Relaxed crystal structures

W3Sb2O12 (P-3m1), relaxed in r2SCAN:
{"group": "P-3m1", "cell": {"a": 7.284, "c": 6.591}, "sites": [["Sb", "2d", "1/3", "2/3", 0.4496], ["W", "3e", 0.5, 0, 0], ["O", "6i", 0.2128, 0.7872, 0.9519], ["O", "6i", 0.4632, 0.5368, 0.2802]]}

WSb2O6 (P21/c), relaxed in r2SCAN:
{"group": "P2_1/a", "cell": {"a": 5.611, "b": 4.958, "c": 18.608, "beta": 97.01}, "sites": [["W", "4e", 0.0451, 0.0035, 0.2508], ["Sb", "4e", 0.1339, 0.4473, 0.416], ["Sb", "4e", 0.8668, 0.5528, 0.0843], ["O", "4e", 0.0143, 0.1438, 0.3435], ["O", "4e", 0.9782, 0.8538, 0.1576], ["O", "4e", 0.3614, 0.1852, 0.468], ["O", "4e", 0.6361, 0.812, 0.0323], ["O", "4e", 0.2176, 0.2793, 0.2218], ["O", "4e", 0.7894, 0.7208, 0.2796]]}

Tl4WO5 (I4), relaxed in r2SCAN+U:
{"group": "I4", "cell": {"a": 9.535, "c": 4.009}, "sites": [["Tl", "8c", 0.0924, 0.3019, 0.48], ["W", "2a", 0, 0, 0.0081], ["O", "2a", 0, 0, 0.4596], ["O", "8c", 0.141, 0.1414, -0.0467]]}

Tl2WO4 (P-1), relaxed in r2SCAN:
{"group": "P-1", "cell": {"a": 4.07, "b": 8.681, "c": 8.01, "alpha": 72.27, "beta": 75.29, "gamma": 74.98}, "sites": [["Tl", "2i", 0.4088, 0.4234, 0.8101], ["Tl", "2i", 0.1609, 0.2109, 0.4998], ["W", "2i", 0.9567, 0.126, 0.1142], ["O", "2i", 0.3904, 0.13, 0.1104], ["O", "2i", 1.0061, 0.1088, 0.8624], ["O", "2i", 0.8049, 0.3497, 0.0271], ["O", "2i", 0.7825, 0.097, 0.3537]]}

Tl2WO4 (P-1), relaxed in r2SCAN+U:
{"group": "P-1", "cell": {"a": 4.047, "b": 8.706, "c": 8.029, "alpha": 72.32, "beta": 75.4, "gamma": 75.15}, "sites": [["Tl", "2i", 0.4064, 0.4252, 0.8101], ["Tl", "2i", 0.1601, 0.2099, 0.5005], ["W", "2i", 0.9543, 0.1261, 0.1136], ["O", "2i", 0.3916, 0.13, 0.1097], ["O", "2i", 0.0069, 0.1083, 0.8628], ["O", "2i", 0.8053, 0.3496, 0.027], ["O", "2i", 0.7827, 0.0967, 0.3531]]}

Tl8W3O13 (P2), relaxed in r2SCAN:
{"group": "P2", "cell": {"a": 12.313, "b": 3.962, "c": 9.639, "beta": 86.74}, "sites": [["W", "2e", 0.1313, 0.07, -0.012], ["O", "2e", 0.1261, 0.5226, -0.0068], ["O", "2e", -0.0105, 0.0152, 0.1269], ["O", "2e", 0.1961, 0.0083, 0.154], ["O", "2e", 0.2427, 0.017, -0.1405], ["Tl", "2e", 0.0725, 0.5693, 0.2822], ["Tl", "2e", 0.38, 0.5286, -0.1143], ["W", "1d", 0.5, 0.5651, 0.5], ["O", "1d", 0.5, 0.0198, 0.5], ["O", "2e", 0.395, 0.5037, 0.3657], ["O", "2e", 0.3824, 0.5153, 0.6401], ["Tl", "2e", 0.3932, 0.0185, 0.2074], ["Tl", "2e", 0.2608, 0.0496, 0.5765]]}

Tl4WO5 (P4/n), relaxed in r2SCAN:
{"group": "P4/n", "origin": 2, "cell": {"a": 9.521, "c": 4.026}, "sites": [["Tl", "8g", 0.3423, 0.5516, 0.7553], ["W", "2c", 0.25, 0.25, 0.2843], ["O", "2c", 0.25, 0.25, 0.7323], ["O", "8g", 0.3912, 0.3911, 0.2257]]}
